Relaxed structures: amorphous SiO2/HfO2 with an oxide layer of 75% Cs and 25% Sm

Each slab has the added oxide between SiO2 below and HfO2 above. Learned potentials melted, quenched and relaxed it. DFT then relaxed only its middle, for up to 12 steps.

A slab (Cs6Hf24O102Si24Sm2), relaxed in r2SCAN:
158
Lattice="10.5 0 0 0 10.5 0 0 0 30" pbc="T T F"
O 4.233 2.712 5.121
O 6.726 3.791 5.051
O 1.91 1.123 5.51
O 9.252 4.657 5.547
Si 5.255 3.833 5.736
O 4.84 5.424 5.714
O 0.233 6.815 5.864
O 0.331 9.541 5.886
Si 3.357 1.663 6.037
Si 7.985 3.82 6.079
O 4.16 0.255 6.265
O 8.543 8.26 6.339
O 8.288 2.269 6.397
Si 10.364 5.351 6.502
Si 10.164 8.204 6.499
Si 1.011 0.326 6.612
O 1.026 4.237 6.645
O 6.202 9.382 6.738
O 4.175 7.852 6.871
Si 4.406 6.244 7.08
Si 4.647 9.438 7.118
O 10.489 1.35 7.317
O 2.946 2.609 7.318
O 5.408 3.419 7.332
Si 7.622 9.087 7.392
O 7.623 4.59 7.469
O 3.037 5.492 7.471
Si 8.918 1.454 7.635
Si 2.288 4.052 7.646
O 8.337 10.475 7.729
O 1.908 10.267 7.836
O 9.9 5.67 8.034
O 10.433 8.205 8.113
Si 6.268 4.406 8.322
O 5.475 5.844 8.289
O 4.267 9.809 8.659
O 7.386 8.302 8.777
O 8.599 2.178 9.033
O 1.479 3.625 8.983
Si 10.288 6.881 9.04
Si 2.838 10.45 9.131
O 6.573 3.65 9.736
O 3.004 1.479 9.755
O 1.15 6.349 9.858
Si 2.108 2.813 10.213
O 9.097 7.179 10.182
O 2.206 9.48 10.243
Si 7.726 8.139 10.326
Si 7.948 2.834 10.378
O 3.666 6.647 10.633
O 2.899 4.128 10.841
Si 2.336 5.734 10.842
O 6.301 7.579 10.923
O 7.564 1.438 11.238
O 1.031 2.221 11.228
O 8.723 3.775 11.342
O 8.12 9.382 11.281
Si 4.822 7.289 11.645
Si 2.485 9.249 11.814
O 4.05 8.776 12.018
Si 8.254 0.262 12.194
Cs 4.973 1.293 12.187
O 9.877 0.521 12.362
O 1.773 5.748 12.372
O 1.395 8.252 12.431
O 2.144 0.186 12.514
Si 0.839 1.253 12.539
Cs 8.166 6.023 12.779
O 5.1 6.358 12.874
Si 1.427 6.957 13.424
O 7.48 0.229 13.615
O 1.004 2.038 13.896
Cs 3.153 3.897 14.108
O 0.052 6.699 14.203
Cs 9.009 2.957 14.45
O 2.527 7.126 14.614
Cs 5.348 6.508 15.491
Cs 1.824 10.39 15.668
O 1.1 4.576 16.172
Sm 6.441 0.042 16.322
Sm 0.993 6.866 16.252
O 5.002 1.621 16.56
O 10.1 8.584 16.708
O 4.988 8.983 16.653
O 0.14 2.117 16.928
Si 1.135 3.367 17.192
O 2.625 3.044 17.842
O 8.246 0.206 18.093
O 3.072 6.996 18.227
O 3.112 0.006 18.367
Hf 4.328 1.73 18.44
O 5.656 0.062 18.545
O 8.364 3.592 18.476
O 5.341 3.69 18.515
O 0.354 6.856 18.542
O 8.352 6.941 18.488
O 0.425 3.871 18.609
O 5.616 6.994 18.551
Hf 9.648 8.723 18.569
Hf 4.373 8.802 18.579
O 0.289 0.008 18.682
Hf 9.548 1.691 18.681
Hf 4.386 5.427 18.893
Hf 9.419 5.304 19.064
Hf 6.984 0.08 20.029
Hf 6.888 3.493 19.991
Hf 1.714 7.04 20.012
Hf 6.982 7.141 20.041
Hf 1.793 10.487 19.996
Hf 1.735 3.423 20.125
O 2.821 5.172 20.098
O 2.869 8.73 20.134
O 8.102 8.891 20.069
O 2.881 1.808 20.156
O 8.096 1.782 20.209
O 5.563 1.844 20.379
O 0.29 1.889 20.415
O 7.988 5.28 20.421
O 0.357 8.674 20.425
O 5.573 8.794 20.426
O 5.513 5.344 20.516
O 0.279 5.33 20.582
O 1.454 0.045 22.137
O 6.703 0.05 22.136
O 1.458 3.554 22.14
O 6.707 3.557 22.139
O 1.455 7.045 22.141
O 6.706 7.047 22.141
O 4.175 0.043 22.334
O 9.427 0.049 22.328
O 4.18 3.547 22.34
O 9.428 3.548 22.334
O 4.178 7.045 22.34
O 9.428 7.047 22.337
Hf 0.041 1.798 22.619
Hf 5.289 1.795 22.621
Hf 0.044 5.298 22.623
Hf 5.294 5.297 22.627
Hf 0.04 8.797 22.62
Hf 5.289 8.795 22.623
Hf 2.703 0.041 23.724
Hf 7.955 0.047 23.719
Hf 2.705 3.544 23.727
Hf 7.956 3.546 23.723
Hf 2.704 7.042 23.728
Hf 7.955 7.047 23.726
O 1.407 1.799 24.093
O 3.848 1.789 24.146
O 6.658 1.801 24.093
O 9.1 1.795 24.144
O 1.411 5.297 24.101
O 6.662 5.3 24.102
O 9.103 5.296 24.147
O 1.407 8.794 24.096
O 6.659 8.802 24.094
O 9.1 8.8 24.145
O 3.853 5.293 24.153
O 3.849 8.794 24.151

A slab (Cs6Hf24O102Si24Sm2), relaxed in r2SCAN:
158
Lattice="10.5 0 0 0 10.5 0 0 0 31" pbc="T T F"
O 2.177 1.953 5.359
O 4.917 3.121 5.621
O 10.025 1.533 5.777
O 7.594 2.522 5.873
O 1.139 9.95 5.879
O 7.888 10.375 6.006
Si 1.027 1.058 6.138
Si 3.613 2.255 6.132
O 4.228 0.771 6.306
Si 8.544 1.323 6.422
O 7.317 7.693 6.403
Si 6.32 3.353 6.458
O 6.665 4.953 6.466
O 0.892 7.412 6.618
O 9.104 5.886 6.739
O 3.289 8.769 6.757
Si 1.653 8.799 6.926
O 0.946 4.78 6.96
Si 7.544 6.204 7.046
Si 7.343 9.203 7.006
Si 0.102 6.146 7.268
Si 4.272 9.977 7.276
O 3.107 3.1 7.432
O 5.803 9.532 7.398
O 1.308 1.248 7.743
O 6.145 2.661 7.937
Si 2.081 4.221 7.968
O 8.712 1.345 8.066
O 3.034 5.487 8.323
O 8.376 9.32 8.286
O 1.35 9.315 8.468
O 7.179 6.339 8.625
O 3.615 0.023 8.661
O 10.498 6.438 8.847
Si 2.012 0.276 8.854
Si 8.544 0.18 9.19
O 1.409 3.754 9.37
Si 5.739 3.028 9.505
O 5.086 4.503 9.587
Si 3.944 5.658 9.647
O 4.328 7.153 9.883
O 7.147 0.001 10.06
Si 7.634 6.683 10.158
O 1.82 0.887 10.294
O 4.715 1.993 10.293
O 9.605 0.507 10.362
O 7.072 2.943 10.382
Si 0.045 6.866 10.418
O 9.029 7.414 10.579
O 6.588 7.831 10.621
Si 1.568 4.436 10.834
O 2.932 5.32 10.93
O 7.722 5.322 10.993
O 1.051 7.925 11.023
Si 6.483 9.369 11.018
O 4.898 9.91 11.098
O 0.334 5.417 11.199
O 9.32 2.998 11.453
Sm 3.192 8.171 11.493
Si 4.725 1.002 11.579
Si 7.814 3.782 11.583
Si 9.544 1.415 11.741
Si 1.864 1.593 11.738
O 1.8 3.2 11.853
O 3.267 1.06 12.353
O 0.505 1.112 12.464
O 7.013 9.409 12.537
O 5.862 1.254 12.671
O 8.497 0.913 12.815
O 7.344 3.819 13.07
Si 7.069 0.346 13.369
O 3.605 8.027 13.538
Cs 6.315 6.303 14.167
Cs 9.968 8.877 14.165
Cs 10.105 4.368 14.321
O 7.011 0.138 14.892
Sm 3.481 8.473 15.727
O 9.787 2.245 16.046
Cs 6.35 2.704 16.012
O 8.666 6.135 16.092
Cs 2.243 1.868 16.195
O 1.427 9.123 16.263
O 4.22 6.682 16.728
O 4.501 10.009 16.944
Cs 7.484 8.948 17.106
Si 9.008 5.641 17.553
Hf 9.444 2.239 17.869
O 0.102 5.524 17.935
O 8.334 4.126 17.977
Hf 1.024 9.298 18.174
O 10.423 0.486 18.384
O 7.752 1.262 18.384
O 4.466 2.059 18.375
Hf 4.208 6.604 18.664
O 9.974 8.249 18.705
Hf 4.369 0.096 18.787
O 2.396 0.304 18.796
O 0.694 2.946 18.774
O 8.267 6.444 18.798
O 2.532 7.946 18.885
O 5.563 5.102 18.998
O 5.456 8.177 19.026
O 2.906 5.006 19.172
Hf 0.88 4.767 19.586
Hf 4.329 3.513 19.674
Hf 7.482 4.745 19.875
Hf 1.026 1.251 20.089
O 5.907 0.101 20.168
Hf 7.77 0.725 20.269
O 6.25 3.028 20.345
O 2.6 2.589 20.448
O 9.468 4.557 20.388
Hf 9.24 7.607 20.379
O 9.514 1.881 20.518
O 7.986 9.2 20.627
O 0.937 9.659 20.598
O 0.708 6.695 20.914
Hf 2.364 8.314 20.891
Hf 5.731 8.605 20.908
O 3.904 9.539 20.861
O 7.505 6.529 21.039
O 4.208 6.928 21.029
O 0.878 4.177 21.832
O 4.268 4.233 21.774
O 7.717 4.129 22.008
O 7.574 1.574 22.173
O 0.882 1.664 22.188
Hf 9.556 3.183 22.195
O 4.294 1.795 22.289
Hf 2.574 3.111 22.455
Hf 5.964 3.119 22.465
O 2.471 7.577 22.791
O 5.973 7.576 22.785
O 9.485 7.573 22.79
Hf 0.743 6.04 22.989
Hf 4.243 6.043 22.988
Hf 7.747 6.041 22.987
O 2.492 5.054 23.486
O 5.993 5.057 23.485
O 9.491 5.05 23.495
O 2.476 10.148 23.467
O 5.981 10.149 23.456
O 9.476 10.144 23.47
Hf 0.722 0.746 24.015
Hf 4.223 0.749 24.005
Hf 7.724 0.748 24.016
O 2.481 2.084 24.17
O 5.98 2.084 24.172
O 9.482 2.08 24.188
Hf 2.478 8.48 24.596
Hf 5.979 8.485 24.591
Hf 9.482 8.476 24.598
O 0.733 7.225 24.734
O 4.232 7.229 24.728
O 7.732 7.231 24.725
O 0.728 9.666 25.316
O 4.234 9.671 25.308
O 7.722 9.669 25.316

A slab (Cs6Hf24O102Si24Sm2), relaxed in r2SCAN:
158
Lattice="10.5 0 0 0 10.5 0 0 0 30" pbc="T T F"
O 7.251 0.693 5.22
O 4.544 0.043 5.303
O 0.292 7.362 5.251
O 9.718 9.804 5.335
O 3.735 7.748 5.445
O 1.915 9.595 5.375
O 5.562 2.706 5.693
O 0.119 4.393 5.668
Si 0.486 8.895 5.82
Si 3.477 9.357 5.826
Si 5.759 1.071 5.857
Si 8.717 0.44 5.952
O 9.642 1.796 5.95
O 4.323 5.068 5.95
Si 0.344 5.976 6.147
Si 3.5 6.407 6.407
Si 5.507 4.121 6.565
O 1.92 6.02 6.625
Si 10.071 3.192 6.662
O 6.832 5.11 6.697
O 9.479 6.137 7.077
O 8.721 3.647 7.427
O 8.28 10.356 7.423
O 5.866 0.78 7.453
O 0.529 8.757 7.454
O 3.595 9.379 7.454
Si 8.234 5.179 7.564
O 4.152 6.838 7.834
O 6.113 8.684 7.839
O 0.654 3.058 7.879
O 5.189 3.599 8.073
Si 6.819 10.139 8.106
Si 4.563 8.34 8.258
O 0.574 0.648 8.45
Si 0.458 9.596 8.826
O 7.832 5.72 9.047
Si 0.793 2.083 9.194
O 9.594 9.279 9.632
Si 5.31 3.525 9.672
O 6.909 10.287 9.704
O 2.251 2.218 9.826
O 4.367 8.326 9.807
O 1.625 9.093 9.837
Cs 1.865 5.693 9.877
O 4.804 5.029 10.118
O 4.56 2.282 10.258
O 10.174 2.492 10.296
O 6.805 3.329 10.385
Si 8.132 5.852 10.642
O 3.978 10.48 10.883
Si 3.248 1.451 10.976
O 9.321 4.841 11.002
O 8.797 7.272 11.037
Si 9.364 8.762 11.145
Si 6.849 10.179 11.31
Si 4.297 8.833 11.358
Si 1.644 9.541 11.429
Si 5.139 5.767 11.537
O 1.7 0.623 11.613
Si 9.877 3.423 11.631
O 6.797 5.765 11.593
Si 6.993 2.653 11.865
O 4.527 7.171 11.887
O 8.295 9.696 11.884
O 6.627 1.109 11.95
O 0.242 8.863 12.007
O 5.788 9.19 11.988
O 2.819 8.74 12.2
O 3.489 2.23 12.443
O 8.522 2.82 12.361
O 4.277 4.853 12.583
O 0.53 3.683 12.658
O 6.04 3.195 13.072
Si 4.388 3.346 13.199
Cs 1.734 6.028 13.92
Cs 1.442 1.403 14.418
O 3.898 3.396 14.694
Cs 7.826 5.653 14.837
Cs 7.461 1.152 15.166
Cs 4.418 8.289 15.717
O 9.796 1.831 16.821
Sm 4.378 3.991 16.779
O 5.756 5.947 16.769
O 2.492 5.514 16.887
O 9.746 5.542 16.897
Sm 0.64 3.764 17.099
O 5.769 2.211 17.337
O 2.589 2.449 17.413
O 7.832 7.61 18.445
O 0.766 7.568 18.54
O 4.2 7.718 18.473
O 7.755 10.335 18.477
Hf 9.548 0.986 18.587
O 0.861 10.344 18.582
Hf 9.488 6.348 18.689
Hf 2.512 6.444 18.74
Hf 6.056 6.459 18.673
O 4.255 0.169 18.777
O 4.304 5.095 18.817
O 7.677 5.102 18.763
Hf 2.417 1.155 18.949
Hf 6.217 1.185 18.937
O 0.839 5.056 18.89
O 0.433 2.379 19.202
O 8.129 2.234 19.353
Hf 7.808 8.979 20.137
O 5.813 2.697 20.21
O 6.016 7.941 20.237
Hf 0.756 8.954 20.178
Hf 4.264 9.063 20.164
O 2.74 2.67 20.267
Hf 7.634 3.906 20.301
Hf 0.954 3.854 20.414
Hf 4.296 3.956 20.409
O 9.51 7.81 20.377
O 2.538 7.92 20.358
O 9.535 10.39 20.595
O 9.52 4.817 20.673
O 2.537 5.21 20.749
O 2.466 10.433 20.722
O 6.091 10.419 20.694
O 6.015 5.209 20.769
O 0.775 3.995 22.399
O 4.275 3.993 22.397
O 7.772 3.996 22.4
O 0.777 9.246 22.396
O 4.274 9.242 22.397
O 7.772 9.245 22.394
O 0.775 1.272 22.591
O 4.274 1.269 22.592
O 7.774 1.271 22.591
O 0.773 6.521 22.59
O 4.274 6.518 22.591
O 7.773 6.52 22.591
Hf 2.523 0.155 22.883
Hf 6.024 0.155 22.882
Hf 9.524 0.158 22.878
Hf 2.523 5.404 22.88
Hf 6.023 5.404 22.882
Hf 9.523 5.406 22.883
Hf 0.775 2.741 23.983
Hf 4.275 2.74 23.98
Hf 7.774 2.74 23.982
Hf 0.775 7.991 23.979
Hf 4.274 7.988 23.981
Hf 7.774 7.991 23.978
O 9.523 9.284 24.348
O 2.524 1.591 24.409
O 6.025 1.591 24.408
O 9.524 1.593 24.407
O 2.525 4.032 24.353
O 6.022 4.031 24.355
O 9.524 4.034 24.355
O 2.523 6.84 24.405
O 6.024 6.841 24.407
O 9.524 6.843 24.406
O 2.523 9.281 24.354
O 6.024 9.282 24.353

A slab (Cs6Hf24O102Si24Sm2), relaxed in r2SCAN:
158
Lattice="10.5 0 0 0 10.5 0 0 0 30" pbc="T T F"
O 6.674 5.241 5.12
O 9.338 4.465 5.261
O 8.583 6.984 5.35
O 5.724 2.921 5.364
O 5.652 0.36 5.494
O 0.932 2.723 5.637
O 3.814 4.537 5.575
O 0.122 8.522 5.592
O 7.84 9.416 5.588
Si 8.158 5.497 5.75
O 5.369 8.294 5.74
O 1.144 0.239 5.835
Si 5.435 4.437 5.819
O 3.397 1.702 5.928
O 3.029 6.829 5.956
Si 9.041 8.372 6.006
Si 5.002 1.686 6.11
Si 0.051 3.935 6.215
Si 6.322 9.556 6.154
Si 1.845 1.586 6.337
O 1.177 5.092 6.437
Si 1.333 9.261 6.439
Si 2.759 5.348 6.538
O 2.973 9.179 6.481
Si 4.019 7.942 6.572
O 5.596 4.886 7.381
O 8.157 5.403 7.377
O 9.838 3.473 7.609
O 8.956 8.503 7.628
O 5.412 1.902 7.656
O 6.14 9.698 7.772
O 1.737 1.59 7.957
O 4.577 7.365 8.009
O 0.969 8.95 7.995
O 3.217 5.222 8.121
Si 8.679 4.283 8.428
Si 4.744 5.787 8.434
Si 9.995 9.21 8.64
O 9.903 0.354 8.69
O 7.448 3.324 8.886
Si 0.485 1.485 8.98
Si 6.232 2.253 9.02
Si 6.654 9.798 9.324
O 6.844 0.882 9.587
O 9.24 5.091 9.657
O 8.064 9.148 9.777
O 5.098 5.766 9.98
O 5.204 2.837 10.092
O 10.277 8.6 10.099
O 5.526 9.128 10.283
O 0.491 2.106 10.383
O 0.832 5.014 11.077
Si 9.72 5.381 11.191
Si 8.914 8.484 11.176
O 3.096 3.327 11.399
Si 4.695 3.059 11.611
Si 4.668 5.843 11.558
O 9.396 6.91 11.573
Si 5.881 8.646 11.815
O 3.077 5.847 11.894
Cs 2.003 8.77 11.941
Si 2.107 4.523 11.982
O 7.417 8.29 11.978
O 9.028 4.367 12.214
O 5.3 4.489 12.192
O 5.11 7.253 12.162
O 9.514 9.589 12.251
O 5.113 1.86 12.575
Sm 10.339 2.648 12.574
O 5.255 9.758 12.796
O 7.482 0.674 12.98
O 1.494 3.926 13.316
Si 5.899 0.663 13.419
Si 8.845 10.375 13.561
O 9.929 1.023 13.902
Cs 7.463 6.403 14.467
O 8.489 9.429 14.783
O 5.639 0.725 14.967
O 5.718 8.236 16.235
Cs 3.34 9.519 16.252
Sm 7.16 10.118 16.506
Cs 5.487 3.264 16.793
Cs 0.056 7.033 16.847
O 4.493 5.783 17.387
O 1.753 4.914 17.549
O 7.532 5.72 17.562
O 7.611 1.478 17.686
Cs 1.597 2.121 17.782
Hf 5.957 7.047 17.79
O 7.522 8.619 18.032
Hf 3.007 5.474 18.788
O 1.161 10.069 19.112
O 4.397 7.527 19.22
O 4.063 10.313 19.21
O 9.477 3.56 19.256
O 3.896 3.686 19.277
O 1.781 7.184 19.266
Hf 8.279 5.278 19.414
O 9.49 7.056 19.439
Hf 8.072 1.961 19.543
O 8.953 0.045 19.641
Hf 2.636 8.918 19.773
O 6.897 3.906 19.905
O 6.9 6.747 19.947
Hf 8.134 8.662 19.915
O 6.305 1.575 20.36
O 1.138 1.843 20.704
O 1.37 5.127 20.71
Hf 5.077 3.451 20.801
Hf 0.155 0.073 20.854
Hf 5.051 0.15 20.886
Hf 0.372 6.943 20.936
O 6.456 9.089 20.899
Hf 0.167 3.523 21
Hf 5.287 7.262 21.011
O 4.434 5.404 21.309
O 1.346 8.813 21.311
O 9.176 1.919 21.413
O 9.304 5.332 21.378
O 4.027 1.827 21.477
O 9.381 8.737 21.48
O 3.957 8.825 21.453
O 5.234 0.077 23.071
O 10.485 0.086 23.075
O 5.228 3.58 23.066
O 10.479 3.594 23.072
O 5.235 7.076 23.074
O 10.487 7.1 23.083
O 2.704 0.084 23.268
O 7.954 0.084 23.271
O 2.699 3.583 23.259
O 7.951 3.59 23.266
O 2.705 7.086 23.271
O 7.957 7.088 23.278
Hf 3.815 1.834 23.548
Hf 3.819 5.333 23.549
Hf 9.064 1.839 23.552
Hf 9.069 5.338 23.562
Hf 3.82 8.834 23.554
Hf 9.073 8.839 23.566
Hf 1.231 0.087 24.66
Hf 6.48 0.082 24.659
Hf 1.231 3.587 24.655
Hf 6.476 3.583 24.654
Hf 1.236 7.088 24.666
Hf 6.482 7.081 24.662
O 5.179 1.834 25.025
O 10.43 1.846 25.026
O 5.184 5.326 25.028
O 10.438 5.343 25.036
O 5.185 8.83 25.032
O 10.436 8.847 25.047
O 2.374 1.838 25.078
O 7.622 1.835 25.077
O 2.381 5.333 25.077
O 7.626 5.332 25.087
O 2.38 8.839 25.083
O 7.626 8.835 25.089

A slab (Cs6Hf24O102Si24Sm2), relaxed in r2SCAN:
158
Lattice="10.5 0 0 0 10.5 0 0 0 30" pbc="T T F"
O 9.456 5.36 5.18
O 6.75 5.894 5.202
O 4.896 7.964 5.176
O 4.37 0.25 5.476
O 0.571 7.324 5.476
O 1.628 4.806 5.562
O 4.18 5.397 5.634
O 2.514 9.02 5.577
Si 5.356 6.507 5.795
O 6.089 2.103 5.943
O 3.513 2.834 5.921
Si 0.357 5.767 5.915
Si 4.083 9.208 5.9
O 0.042 10.028 5.93
Si 8.049 5.33 6.007
Si 1.043 8.726 6.137
Si 3.06 4.377 6.235
Si 4.574 1.642 6.294
O 7.927 3.803 6.515
O 8.487 1.21 6.712
Si 7.349 2.369 6.923
Si 9.803 0.37 7.134
O 8.207 6.273 7.327
O 5.62 6.753 7.378
O 0.142 5.611 7.536
O 4.476 9.098 7.481
O 1.114 8.47 7.729
O 0.369 1.413 7.839
O 4.504 1.344 7.899
O 2.906 4.525 7.858
Si 4.758 7.742 8.315
O 9.441 9.755 8.263
Si 9.351 6.058 8.441
O 6.78 2.412 8.46
O 3.315 7.041 8.481
Si 0.017 8.71 8.887
Si 5.468 1.72 9.146
Si 2.891 5.606 9.078
O 9.618 7.416 9.261
Si 0.626 1.579 9.443
O 9.035 4.908 9.524
O 5.513 7.999 9.716
O 0.544 3.148 9.849
O 1.999 0.803 9.889
O 6.119 0.516 10.036
O 1.574 5.868 9.984
O 4.081 5.226 10.118
O 4.552 2.543 10.202
O 0.828 9.071 10.211
O 9.891 0.898 10.286
Si 9.871 4.027 10.598
O 3.466 9.125 10.828
Si 2.044 9.932 10.822
Si 4.864 8.36 11.16
O 8.793 3.023 11.301
Si 6.368 0.388 11.64
Si 1.258 6.017 11.632
Si 9.285 1.516 11.661
Si 4.093 5.435 11.721
Si 4.334 2.579 11.82
O 0.012 4.937 11.761
O 4.738 6.943 12.001
O 5.902 9.343 11.969
O 7.951 0.616 12.059
O 2.823 2.261 12.335
O 4.817 4.089 12.315
O 2.611 5.385 12.336
O 0.908 7.376 12.289
O 1.809 10.355 12.35
O 5.417 1.478 12.389
Cs 8.735 7.802 12.491
O 0.027 1.659 12.702
Si 1.631 1.312 13.093
O 1.829 1.24 14.636
Cs 2.766 8.521 14.715
Cs 4.754 2.596 15.362
O 5.106 10.487 15.641
Cs 8.442 0.089 16.483
Cs 6.872 5.758 16.682
Cs 1.436 4.807 16.755
Sm 1.495 0.817 16.999
O 6.559 8.447 17.333
O 0.325 9.134 17.296
O 0.034 2.36 17.421
Hf 5.095 9.774 17.421
O 3.137 2.335 17.48
O 3.368 8.78 17.498
O 5.297 0.865 18.809
O 8.689 6.691 18.826
Hf 10.273 8.058 18.838
O 5.14 6.569 18.918
O 1.546 6.952 19.028
O 8.511 9.146 19.017
O 8.766 1.19 19.095
O 1.609 1.081 19.185
O 3.231 4.696 19.242
O 10.466 4.654 19.237
O 6.906 4.702 19.284
Hf 3.447 7.679 19.279
Sm 6.937 2.509 19.4
Hf 6.942 7.883 19.409
O 5.15 8.915 19.422
Hf 3.255 2.633 19.458
Hf 10.368 2.568 19.467
O 4.992 3.24 20.336
Hf 5.157 5.216 20.436
Hf 8.707 5.3 20.436
O 1.6 3.266 20.493
O 8.764 3.345 20.506
Hf 1.564 5.301 20.506
O 0.067 9.209 20.453
O 3.082 9.125 20.604
Hf 8.688 10.384 20.638
Hf 5.202 10.409 20.73
Hf 1.632 10.439 20.799
O 6.974 9.202 20.965
O 3.463 1.163 21.107
O 3.413 6.408 21.084
O 6.911 6.449 21.067
O 6.87 1.159 21.157
O 10.371 1.177 21.184
O 10.369 6.362 21.157
O 1.647 5.244 22.801
O 5.154 5.244 22.803
O 8.648 5.241 22.805
O 1.647 10.493 22.801
O 5.157 10.493 22.802
O 8.648 10.492 22.805
O 1.646 2.517 22.994
O 5.149 2.518 22.996
O 8.646 2.517 23.002
O 1.649 7.768 22.993
O 5.151 7.768 22.997
O 8.649 7.767 22.999
Hf 3.399 1.404 23.285
Hf 6.898 1.401 23.29
Hf 10.396 1.402 23.288
Hf 3.399 6.654 23.285
Hf 6.9 6.652 23.289
Hf 10.398 6.653 23.287
Hf 1.648 3.988 24.383
Hf 5.149 3.988 24.385
Hf 8.647 3.987 24.388
Hf 1.65 9.238 24.384
Hf 5.152 9.238 24.386
Hf 8.65 9.237 24.388
O 3.4 0.03 24.754
O 6.899 0.028 24.764
O 10.399 0.03 24.76
O 3.397 2.84 24.809
O 6.895 2.837 24.815
O 10.399 2.839 24.812
O 3.397 5.28 24.755
O 6.898 5.278 24.762
O 10.397 5.28 24.759
O 3.399 8.09 24.81
O 6.9 8.087 24.815
O 10.402 8.089 24.811

A slab (Cs6Hf24O102Si24Sm2), relaxed in r2SCAN:
158
Lattice="10.5 0 0 0 10.5 0 0 0 30" pbc="T T F"
O 3.771 7.743 5.154
O 9.585 5.311 5.257
O 9.933 0.17 5.432
O 9.465 2.635 5.38
O 1.26 6.575 5.431
O 5.697 9.625 5.434
O 1.648 9.165 5.532
O 7.476 1.032 5.795
Si 2.315 7.725 5.85
O 9.752 8.157 5.81
O 6.062 6.858 5.925
Si 5.131 8.196 5.941
Si 10.224 6.617 5.995
Si 9.016 1.282 6.148
O 4.958 1.707 6.131
Si 0.182 9.459 6.148
Si 9.757 3.975 6.185
Si 6.038 0.501 6.257
O 5.662 4.224 6.499
O 0.708 3.971 6.902
Si 4.71 3.021 7.069
O 3.136 3.356 7.097
Si 5.891 5.716 7.099
O 8.655 4.036 7.374
O 2.402 7.455 7.46
O 4.741 8.423 7.512
O 9.818 6.382 7.567
O 0.458 9.829 7.723
O 6.136 0.165 7.817
O 9.345 1.273 7.769
Si 1.774 3.389 7.968
O 4.539 5.926 7.99
O 7.151 5.95 8.088
Si 8.667 5.42 8.208
Si 3.788 7.325 8.267
O 1.317 1.88 8.399
Si 0.189 0.711 8.557
O 5.104 2.772 8.613
O 1.953 4.345 9.232
Si 6.498 10.337 9.367
O 9.052 5.125 9.75
O 3.373 7.551 9.81
O 5.735 8.955 9.77
O 8.031 9.982 9.851
O 0.054 0.461 10.109
Si 5.021 2.427 10.179
O 2.365 9.989 10.204
O 6.021 1.113 10.318
O 9.191 7.575 10.505
O 3.572 2.027 10.786
Si 1.872 4.742 10.793
Si 2.955 8.665 10.929
O 5.559 3.758 10.98
O 0.754 5.876 10.984
Si 9.607 6.054 11.013
O 5.712 6.486 11.081
Si 5.754 8.107 11.149
Si 8.608 8.982 11.052
O 3.342 5.222 11.283
Si 0.947 10.114 11.259
Cs 8.76 2.566 11.648
O 1.489 3.398 11.654
Si 4.927 5.141 11.657
O 1.644 8.626 11.928
O 4.356 8.641 11.869
O 7.167 8.597 11.878
O 9.82 9.654 11.913
Si 2.494 2.143 12.04
O 1.507 0.843 12.254
O 9.011 5.588 12.389
O 5.104 5.111 13.24
O 3.319 2.433 13.378
Cs 5.292 0.15 13.883
Cs 7.385 6.72 14.28
Cs 0.464 9.111 14.691
Sm 4.08 3.92 14.848
O 8.171 10.038 14.754
O 7.769 2.156 15.572
Si 8.137 0.567 15.929
O 4.612 2.064 16.092
Cs 9.976 3.871 16.143
O 5.911 4.383 16.204
O 2.428 3.604 16.478
O 2.623 0.03 16.896
O 6.818 0.374 16.939
O 9.467 0.581 16.898
O 1.88 6.67 16.861
Hf 6.389 2.684 16.967
Hf 3.16 1.832 17.443
Hf 2.294 5.083 17.932
Sm 2.722 8.568 17.859
Cs 7.018 6.279 18.373
O 7.587 3.296 18.517
O 5.009 1.543 18.701
O 4.925 8.937 18.697
O 0.578 9.007 18.687
Hf 10.134 0.324 18.754
O 0.99 1.721 18.809
O 3.704 6.249 18.819
Hf 6.357 10.319 18.791
O 3.136 3.271 18.919
O 7.912 8.947 18.995
O 0.756 4.636 19.062
O 8.145 0.851 19.645
O 2.708 9.53 20.116
O 5.542 4.357 20.295
Hf 7.823 2.723 20.384
Hf 1.201 3.161 20.4
Hf 4.356 2.733 20.508
Hf 4.168 5.739 20.675
Hf 0.945 8.595 20.687
Hf 4.495 8.839 20.751
O 10.128 10.173 20.791
Hf 8.297 9.284 20.875
O 6.203 9.87 20.853
O 9.742 2.59 20.956
O 2.801 4.394 21.065
O 5.664 7.163 21.075
O 9.613 7.637 21.098
O 2.642 1.829 21.165
O 6.159 1.951 21.179
O 2.711 7.287 21.189
O 0.886 3.265 22.783
O 4.391 3.264 22.776
O 7.89 3.266 22.779
O 0.891 8.516 22.793
O 4.393 8.517 22.793
O 7.894 8.519 22.794
O 0.89 0.738 22.98
O 4.39 0.737 22.979
O 7.89 0.738 22.987
O 0.892 5.99 22.98
O 4.392 5.991 22.976
O 7.891 5.993 22.981
Hf 2.64 1.855 23.263
Hf 6.14 1.853 23.265
Hf 9.639 1.856 23.268
Hf 2.642 7.107 23.274
Hf 6.141 7.108 23.273
Hf 9.642 7.109 23.275
Hf 0.89 4.519 24.367
Hf 4.39 4.517 24.361
Hf 7.889 4.517 24.365
Hf 0.89 9.772 24.375
Hf 4.39 9.772 24.376
Hf 7.89 9.77 24.379
O 2.641 3.226 24.732
O 6.139 3.224 24.734
O 9.637 3.225 24.74
O 2.64 8.478 24.747
O 6.142 8.476 24.749
O 9.643 8.478 24.75
O 2.64 0.422 24.797
O 6.137 0.419 24.8
O 9.641 0.421 24.801
O 2.642 5.666 24.794
O 6.138 5.665 24.794
O 9.64 5.666 24.795
